Relaxed structures from a DFT study of Mg(EtCp)2 adsorbed on α-cristobalite SiO2(101) with 4.9 single silanols per nm²

They can include metastable forms and reference structures, such as a clean host or a free molecule. Learned potentials proposed many of the starting structures, and made any amorphous part.

A slab (C14H34MgO64Si32), relaxed in r2SCAN+rVV10 with the first 40 atoms held:
145
Lattice="12.8567 0 0 -2.0524 12.6918 0 0 0 32" pbc="T T F"
H 7.08 2.814 5
H 3.353 5.987 5
H -0.375 9.16 5
H 8.755 12.333 5
H 1.73 0.184 5.474
H 10.859 3.357 5.474
H 7.132 6.53 5.474
H 3.405 9.703 5.474
O 5.86 1.102 6.332
O 2.133 4.275 6.332
O 11.262 7.448 6.332
O 7.535 10.621 6.332
Si 6.589 2.542 6.355
Si 2.862 5.715 6.355
Si -0.866 8.888 6.355
Si 8.264 12.061 6.355
Si 2.254 0.294 6.843
O 9.267 0.518 6.773
Si 11.383 3.467 6.843
O 5.539 3.691 6.773
Si 7.656 6.64 6.843
O 1.812 6.864 6.773
Si 3.929 9.813 6.843
O 10.941 10.037 6.773
O 0 2.816 6.898
O 9.129 5.989 6.898
O 5.402 9.162 6.898
O 1.675 12.335 6.898
Si 5.232 0.017 7.345
O 2.383 1.84 7.29
Si 1.505 3.19 7.345
O 11.512 5.013 7.29
Si 10.634 6.363 7.345
O 7.785 8.186 7.29
Si 6.907 9.536 7.345
O 4.058 11.358 7.29
O 7.806 2.577 7.414
O 4.078 5.75 7.414
O 0.351 8.923 7.414
O 9.48 12.096 7.414
Si 9.11 1.721 7.848
Si 10.774 11.236 7.849
O 10.408 2.679 7.863
Si 5.379 4.893 7.853
O 6.68 5.85 7.862
Si 1.65 8.064 7.853
O 2.951 9.022 7.864
O -0.774 12.185 7.867
O 5.211 0.621 8.849
O 1.534 3.843 8.815
O 10.674 7.016 8.816
O 6.934 10.179 8.824
O 1.468 7.481 9.35
O 10.517 10.658 9.334
O 8.947 1.151 9.351
O 5.212 4.321 9.355
O 0.145 2.118 10.212
O 9.204 5.34 10.191
Si 9.997 6.752 10.249
O 5.458 8.526 10.226
Si 4.588 0.411 10.327
Si 0.877 3.564 10.256
Si 6.273 9.923 10.267
O 1.725 11.701 10.361
O -0.181 4.738 10.595
O 8.976 7.952 10.589
O 5.273 11.138 10.629
O 3.616 1.64 10.708
Si 9.45 1.382 10.874
Si 5.691 4.551 10.887
Si 1.933 7.669 10.89
Si 11.039 10.821 10.855
O -0.358 10.147 10.982
O 10.914 0.764 11.134
O 7.16 3.932 11.149
O 3.417 7.085 11.134
O 9.554 2.947 11.249
O 5.819 6.122 11.243
O 2.017 9.23 11.298
O -1.65 12.377 11.257
O 5.793 0.405 11.409
Si 12.477 1.094 11.364
O 2.037 3.627 11.373
Si 8.711 4.318 11.355
O 11.153 6.75 11.381
Si 4.96 7.481 11.369
O 7.427 9.924 11.4
Si 1.146 10.587 11.379
Si -0.392 5.87 11.736
Si 5.088 12.288 11.746
O 8.389 0.614 11.821
Si 3.361 2.807 11.815
O 4.637 3.803 11.849
O 0.891 6.852 11.822
Si 8.742 9.051 11.757
O 10.01 10.054 11.843
O -0.128 1.79 12.811
O 8.966 5.035 12.798
O 5.191 8.174 12.827
O 1.236 11.254 12.855
H 9.87 4.974 13.138
H 0.761 1.72 13.188
O -0.756 5.165 13.158
H 6.083 8.084 13.191
O 8.392 8.305 13.158
O 4.946 11.585 13.228
H 6.336 2.128 13.271
O 2.977 2.224 13.27
H 8.73 7.411 13.288
H 5.216 10.658 13.287
H -0.341 4.319 13.359
H 1.008 10.722 13.62
H 3.678 1.849 13.837
H 7.99 11.565 13.841
H 4.691 0.068 13.929
C 6.138 1.75 14.265
H 10.588 1.565 14.393
H 6.358 4.798 14.361
C 5.217 0.717 14.615
H 8.384 3.405 14.808
C 7.541 11.655 14.822
H 6.475 9.709 15.087
Mg 5.34 12.631 15.141
H 12.471 0.185 15.287
C 6.825 4.781 15.349
C 10.603 1.278 15.45
H 7.491 5.644 15.427
C 6.69 2.276 15.461
C 6.731 10.689 15.468
C 7.589 3.47 15.556
C 9.725 0.085 15.679
H -0.176 1.889 15.721
C 12.051 1.008 15.869
C 5.236 0.587 16.024
H 10.218 2.131 16.015
H 6.033 4.887 16.094
C 6.134 1.55 16.538
H 8.077 3.48 16.535
H 2.609 12.571 16.605
C 6.35 11.21 16.729
H 12.098 0.729 16.924
C 6.941 12.491 16.861
H 5.743 10.709 17.469
H 6.368 1.705 17.582
H 8.903 0.456 17.714

A slab (C14H34MgO64Si32), relaxed in r2SCAN+rVV10 with the first 40 atoms held:
145
Lattice="12.8567 0 0 -2.0524 12.6918 0 0 0 32" pbc="T T F"
H 7.08 2.814 5
H 3.353 5.987 5
H -0.375 9.16 5
H 8.755 12.333 5
H 1.73 0.184 5.474
H 10.859 3.357 5.474
H 7.132 6.53 5.474
H 3.405 9.703 5.474
O 5.86 1.102 6.332
O 2.133 4.275 6.332
O 11.262 7.448 6.332
O 7.535 10.621 6.332
Si 6.589 2.542 6.355
Si 2.862 5.715 6.355
Si -0.866 8.888 6.355
Si 8.264 12.061 6.355
Si 2.254 0.294 6.843
O 9.267 0.518 6.773
Si 11.383 3.467 6.843
O 5.539 3.691 6.773
Si 7.656 6.64 6.843
O 1.812 6.864 6.773
Si 3.929 9.813 6.843
O 10.941 10.037 6.773
O 0 2.816 6.898
O 9.129 5.989 6.898
O 5.402 9.162 6.898
O 1.675 12.335 6.898
Si 5.232 0.017 7.345
O 2.383 1.84 7.29
Si 1.505 3.19 7.345
O 11.512 5.013 7.29
Si 10.634 6.363 7.345
O 7.785 8.186 7.29
Si 6.907 9.536 7.345
O 4.058 11.358 7.29
O 7.806 2.577 7.414
O 4.078 5.75 7.414
O 0.351 8.923 7.414
O 9.48 12.096 7.414
Si 1.654 8.067 7.85
Si 9.106 1.718 7.851
O 10.406 2.676 7.865
Si 5.375 4.891 7.85
O 6.681 5.843 7.865
O 2.954 9.025 7.861
Si 10.78 11.236 7.851
O -0.777 12.194 7.863
O 5.271 0.675 8.813
O 1.485 3.83 8.829
O 10.662 6.981 8.833
O 6.928 10.181 8.826
O 8.922 1.132 9.348
O 5.149 4.318 9.342
O 10.594 10.638 9.341
O 1.49 7.504 9.353
Si 4.578 0.436 10.242
O 1.727 11.721 10.2
O 0.026 2.233 10.315
Si 0.838 3.637 10.296
O 9.175 5.388 10.317
Si 10.002 6.78 10.286
O 5.518 8.505 10.258
Si 6.277 9.935 10.277
O 3.565 1.646 10.565
O 9.002 8.016 10.574
O 5.248 11.132 10.625
O -0.14 4.869 10.656
Si 9.388 1.352 10.882
Si 5.652 4.506 10.869
Si 1.976 7.751 10.879
Si 11.079 10.882 10.868
O 7.122 3.866 11.041
O 3.437 7.125 11.146
O -0.306 10.275 11.126
O 10.85 0.735 11.163
O 2.105 9.325 11.225
O -1.662 12.458 11.18
O 9.496 2.919 11.252
O 5.796 6.067 11.259
Si 1.237 10.678 11.347
O 5.732 0.436 11.377
Si 12.4 1.124 11.397
O 2.031 3.633 11.387
Si 8.646 4.287 11.377
O 11.152 6.812 11.418
Si 4.991 7.461 11.389
O 7.441 9.972 11.403
Si 3.333 2.746 11.733
Si 8.77 9.113 11.743
Si 5.001 12.274 11.746
O 8.325 0.58 11.835
O 4.614 3.73 11.838
Si -0.346 6.008 11.803
O 0.909 7.022 11.837
O 10.031 10.122 11.843
O 8.847 4.953 12.849
O 1.459 11.387 12.802
O -0.247 1.676 12.907
O 5.24 8.121 12.859
O 2.988 1.978 13.13
O 8.438 8.356 13.148
H 3.25 1.051 13.194
H 0.664 1.855 13.177
H 6.151 8.076 13.179
H 2.36 11.336 13.152
O 4.634 11.595 13.183
H 6.855 2.468 13.265
O -0.461 5.399 13.29
H 8.871 7.51 13.311
H 5.092 10.783 13.421
H 8.891 4.336 13.597
H 11.577 4.964 13.552
H 9.876 1.726 13.811
H 5.442 2.08 14.243
C 6.416 2.573 14.258
H 7.24 10.453 14.253
H 6.245 3.636 14.44
H 7.365 12.214 14.371
H 8.798 11.197 14.545
C 9.795 2.449 14.609
H 11.848 3.312 14.668
C 7.734 11.272 14.78
H 7.48 0.908 15.096
C 10.842 3.303 15.058
C 7.327 1.968 15.325
C 8.651 2.666 15.428
C 10.347 4.058 16.151
H 10.267 12.215 16.216
H 6.826 2.008 16.297
C 7.481 11.174 16.282
C 9.002 3.665 16.378
H 6.409 11.272 16.482
H 7.758 10.169 16.62
Mg 10.379 1.796 16.735
H 10.896 4.803 16.709
C 9.585 12.561 16.98
H 8.344 4.059 17.14
C 8.222 12.181 17.113
C 11.962 0.765 18.034
C 9.759 0.169 18.25
H 0.072 1.216 18.208
H 8.749 0.08 18.626
C 10.798 0.952 18.822
H 10.715 1.571 19.704

A slab (C14H34MgO64Si32), relaxed in r2SCAN+rVV10 with the first 40 atoms held:
145
Lattice="12.8567 0 0 -2.0524 12.6918 0 0 0 32" pbc="T T F"
H 7.08 2.814 5
H 3.353 5.987 5
H -0.375 9.16 5
H 8.755 12.333 5
H 1.73 0.184 5.474
H 10.859 3.357 5.474
H 7.132 6.53 5.474
H 3.405 9.703 5.474
O 5.86 1.102 6.332
O 2.133 4.275 6.332
O 11.262 7.448 6.332
O 7.535 10.621 6.332
Si 6.589 2.542 6.355
Si 2.862 5.715 6.355
Si -0.866 8.888 6.355
Si 8.264 12.061 6.355
Si 2.254 0.294 6.843
O 9.267 0.518 6.773
Si 11.383 3.467 6.843
O 5.539 3.691 6.773
Si 7.656 6.64 6.843
O 1.812 6.864 6.773
Si 3.929 9.813 6.843
O 10.941 10.037 6.773
O 0 2.816 6.898
O 9.129 5.989 6.898
O 5.402 9.162 6.898
O 1.675 12.335 6.898
Si 5.232 0.017 7.345
O 2.383 1.84 7.29
Si 1.505 3.19 7.345
O 11.512 5.013 7.29
Si 10.634 6.363 7.345
O 7.785 8.186 7.29
Si 6.907 9.536 7.345
O 4.058 11.358 7.29
O 7.806 2.577 7.414
O 4.078 5.75 7.414
O 0.351 8.923 7.414
O 9.48 12.096 7.414
Si 9.107 1.725 7.831
O 10.411 2.675 7.866
Si 5.378 4.89 7.855
O 6.68 5.847 7.864
Si 1.649 8.065 7.859
O 2.954 9.018 7.864
Si 10.774 11.237 7.852
O -0.774 12.187 7.866
O 5.291 0.613 8.848
O 1.541 3.805 8.835
O 10.677 7.01 8.82
O 6.901 10.165 8.836
O 8.891 1.141 9.311
O 5.201 4.295 9.348
O 10.52 10.678 9.344
O 1.453 7.506 9.363
O 9.262 5.291 10.194
Si 4.64 0.343 10.298
O 0.201 2.091 10.313
Si 0.928 3.535 10.297
Si 10.025 6.717 10.259
O 5.528 8.464 10.288
Si 6.293 9.887 10.305
O 1.778 11.635 10.255
O 3.638 1.563 10.635
O -0.123 4.709 10.642
O 8.98 7.888 10.625
O 5.277 11.073 10.724
Si 9.45 1.344 10.805
Si 5.716 4.48 10.876
Si 1.946 7.671 10.902
O -0.319 10.162 10.938
Si 11.066 10.805 10.862
O 10.907 0.672 10.955
O 7.201 3.875 11.076
O 3.422 7.052 11.084
O 9.607 2.896 11.223
Si 8.743 4.258 11.333
O 5.807 6.04 11.266
O 2.036 9.222 11.348
O -1.661 12.349 11.334
Si 12.423 1.047 11.374
O 2.109 3.577 11.404
O 11.186 6.722 11.384
Si 4.962 7.412 11.394
O 7.489 9.913 11.393
Si 1.183 10.592 11.354
O 5.772 0.311 11.464
O 8.395 0.607 11.768
Si 3.419 2.697 11.771
O 4.709 3.665 11.845
Si -0.358 5.857 11.763
O 0.916 6.844 11.841
Si 8.779 9.017 11.768
O 10.068 9.989 11.839
Si 5.115 12.264 11.804
O 12.534 1.767 12.835
O 8.944 4.94 12.8
O 1.277 11.242 12.833
O 5.089 8.037 12.88
H 8.438 11.887 12.956
H 1.118 12.183 12.963
O 3.168 1.933 13.188
H 9.84 4.902 13.164
O -0.722 5.144 13.184
H 5.971 8.188 13.241
O 8.436 8.321 13.197
H -0.37 4.259 13.325
H 8.73 7.414 13.333
O 5.152 11.724 13.349
H 11.962 1.375 13.521
H 2.309 2.07 13.596
H 9.642 1.637 13.778
H 4.349 11.339 13.817
C 8.373 12.231 13.976
H 6.034 1.505 14.171
C 9.987 0.831 14.41
H 2.54 10.705 14.793
Mg 6.36 11.889 15.025
H 9.062 10.465 15.14
C 8.689 11.479 15.132
C 5.821 1.795 15.204
H 5.261 2.732 15.168
H 8.824 3.353 15.204
H 4.098 0.519 15.415
H 10.558 3.588 15.445
H 4.428 8.895 15.379
C 3.423 10.88 15.394
H 6.773 1.992 15.705
C 4.406 9.919 15.725
C 10.049 0.87 15.829
C 5.043 0.697 15.935
C 9.616 3.366 15.955
C 3.742 12.096 16.042
C 8.452 12.296 16.263
H 9.406 4.188 16.641
C 5.344 10.523 16.579
C 9.702 2.041 16.704
C 4.931 11.889 16.778
H 4.783 1.06 16.936
H 6.155 10.026 17.095
H 8.751 1.863 17.221
H 8.595 12.005 17.294
H 10.452 2.117 17.498
H 5.366 12.581 17.489

A slab (C14H34MgO64Si32), relaxed in r2SCAN+rVV10 with the first 40 atoms held:
145
Lattice="12.8567 0 0 -2.0524 12.6918 0 0 0 32" pbc="T T F"
H 7.08 2.814 5
H 3.353 5.987 5
H -0.375 9.16 5
H 8.755 12.333 5
H 1.73 0.184 5.474
H 10.859 3.357 5.474
H 7.132 6.53 5.474
H 3.405 9.703 5.474
O 5.86 1.102 6.332
O 2.133 4.275 6.332
O 11.262 7.448 6.332
O 7.535 10.621 6.332
Si 6.589 2.542 6.355
Si 2.862 5.715 6.355
Si -0.866 8.888 6.355
Si 8.264 12.061 6.355
Si 2.254 0.294 6.843
O 9.267 0.518 6.773
Si 11.383 3.467 6.843
O 5.539 3.691 6.773
Si 7.656 6.64 6.843
O 1.812 6.864 6.773
Si 3.929 9.813 6.843
O 10.941 10.037 6.773
O 0 2.816 6.898
O 9.129 5.989 6.898
O 5.402 9.162 6.898
O 1.675 12.335 6.898
Si 5.232 0.017 7.345
O 2.383 1.84 7.29
Si 1.505 3.19 7.345
O 11.512 5.013 7.29
Si 10.634 6.363 7.345
O 7.785 8.186 7.29
Si 6.907 9.536 7.345
O 4.058 11.358 7.29
O 7.806 2.577 7.414
O 4.078 5.75 7.414
O 0.351 8.923 7.414
O 9.48 12.096 7.414
Si 9.1 1.718 7.851
O 10.408 2.668 7.866
Si 5.38 4.893 7.851
O 6.681 5.85 7.863
Si 1.65 8.065 7.855
O 2.954 9.019 7.864
Si 10.779 11.24 7.856
O -0.772 12.191 7.864
O 5.256 0.653 8.823
O 1.537 3.799 8.838
O 10.666 6.998 8.826
O 6.935 10.178 8.823
O 8.848 1.149 9.341
O 5.2 4.327 9.352
O 1.455 7.507 9.36
O 10.585 10.699 9.369
O 9.236 5.298 10.229
O 5.469 8.499 10.213
O 1.754 11.668 10.238
Si 4.584 0.401 10.261
O 0.058 2.147 10.256
Si 0.879 3.545 10.287
Si 10.005 6.724 10.266
Si 6.26 9.913 10.258
O 3.564 1.604 10.593
O -0.133 4.764 10.607
O 8.975 7.921 10.605
O 5.24 11.113 10.605
Si 9.355 1.321 10.867
Si 5.67 4.536 10.888
Si 1.924 7.698 10.9
Si 11.037 10.885 10.914
O 10.824 0.677 11.008
O 7.144 3.93 11.136
O 3.403 7.104 11.133
O -0.34 10.296 11.157
O 9.498 2.877 11.279
O 5.784 6.102 11.275
O 2.018 9.26 11.31
O 5.745 0.417 11.385
Si 12.332 1.128 11.375
O 2.028 3.543 11.424
Si 8.697 4.275 11.375
O 11.164 6.744 11.394
Si 4.949 7.478 11.366
O 7.417 9.905 11.388
Si 1.211 10.654 11.388
O -1.734 12.436 11.369
Si 8.738 9.044 11.747
O 8.329 0.533 11.841
Si 3.379 2.713 11.768
O 4.612 3.758 11.821
Si -0.372 5.878 11.757
O 0.89 6.886 11.842
O 10 10.053 11.84
Si 5.001 12.234 11.751
O 12.441 1.919 12.788
O 8.934 4.98 12.828
O 5.171 8.193 12.818
O 1.423 11.375 12.84
H 3.188 1.013 13.19
O 3.257 1.975 13.203
H 9.836 4.922 13.174
O -0.714 5.142 13.169
H 6.066 8.126 13.179
O 8.41 8.312 13.167
H 2.337 11.404 13.159
O 4.631 11.504 13.16
H -0.388 4.239 13.279
H 8.717 7.402 13.269
H 4.953 10.604 13.287
H 8.453 12.014 13.422
H -0.219 1.41 13.596
H -1.244 7.963 13.827
H -1.196 12.169 13.915
H 0.403 8.497 14.144
H -0.909 9.673 14.102
H 7.377 10.8 14.112
C -0.642 8.659 14.413
C 8.083 11.595 14.36
H 9.747 10.266 14.651
C -1.549 12.596 14.845
H 7.538 12.382 14.885
H 1.978 1.548 15.235
C 9.233 11.051 15.21
H 1.546 10.137 15.527
C 1.122 0.976 15.56
C 10.201 12.123 15.607
C -0.872 8.454 15.906
H 10.911 8.483 16.121
H 8.824 10.579 16.109
H -0.543 7.445 16.178
C 1.007 10.186 16.463
C 12.202 0.208 16.791
C 0.401 1.158 16.763
C -0.17 9.456 16.778
Mg -0.681 11.731 16.804
H 0.606 1.904 17.517
H 11.461 0.104 17.573
C 1.355 10.991 17.582
H 2.211 11.647 17.65
C -0.551 9.825 18.096
H -1.405 9.434 18.633
C 0.39 10.766 18.595
H 0.381 11.216 19.577

The free adsorbate (C14H18Mg), relaxed in r2SCAN+rVV10:
33
C14H18Mg
Mg -0.758 -1.048 0.042
C -2.289 0.487 0.864
C -1.569 1.129 -0.178
C -0.747 2.376 -0.053
C -1.581 3.64 -0.277
C -1.85 0.424 -1.378
C -2.739 -0.643 -1.079
C -3.011 -0.604 0.31
H -2.293 0.791 1.902
H 0.075 2.353 -0.774
H -0.288 2.418 0.94
H -0.969 4.54 -0.182
H -2.028 3.633 -1.272
H -2.392 3.699 0.45
H -1.46 0.671 -2.356
H -3.143 -1.352 -1.787
H -3.659 -1.278 0.851
C 1.146 -2.068 -0.801
C 1.571 -1.127 0.174
C 2.492 0.033 -0.054
C 3.96 -0.348 0.15
C 1.038 -1.546 1.422
C 0.293 -2.739 1.219
C 0.36 -3.062 -0.159
H 1.394 -2.035 -1.853
H 2.356 0.419 -1.069
H 2.234 0.852 0.626
H 4.249 -1.144 -0.538
H 4.125 -0.712 1.165
H 4.618 0.506 -0.019
H 1.189 -1.045 2.368
H -0.225 -3.303 1.98
H -0.098 -3.917 -0.635
